Relaxed crystal structures

RbAgCu2F6 (P4/nbm), relaxed in r2SCAN:
{"group": "P4/nbm", "origin": 1, "cell": {"a": 5.831, "c": 7.781}, "sites": [["Ag", "2a", 0, 0, 0], ["Rb", "2b", 0, 0, 0.5], ["Cu", "4h", 0, 0.5, 0.2453], ["F", "2c", 0, 0.5, 0], ["F", "2d", 0, 0.5, 0.5], ["F", "8m", 0.229, 0.729, 0.2379]]}

TlAgCu2F6 (P4/nbm), relaxed in r2SCAN:
{"group": "P4/nbm", "origin": 1, "cell": {"a": 5.852, "c": 7.764}, "sites": [["Ag", "2a", 0, 0, 0], ["Tl", "2b", 0, 0, 0.5], ["Cu", "4h", 0, 0.5, 0.2453], ["F", "2c", 0, 0.5, 0], ["F", "2d", 0, 0.5, 0.5], ["F", "8m", 0.2285, 0.7285, 0.2358]]}

RbCu2F5 (Pmc21), relaxed in r2SCAN:
{"group": "Pmc2_1", "cell": {"a": 3.835, "b": 6.065, "c": 11.678}, "sites": [["Rb", "2b", 0.5, 0.4175, 0.126], ["Cu", "2a", 0, 0.9133, 0.1495], ["Cu", "2a", 0, 0.5815, 0.8757], ["F", "2a", 0, 0.7063, 0.0247], ["F", "2a", 0, 0.1623, 0.2423], ["F", "2a", 0, 0.3731, 0.758], ["F", "2b", 0.5, 0.9311, 0.1351], ["F", "2b", 0.5, 0.563, 0.8838]]}
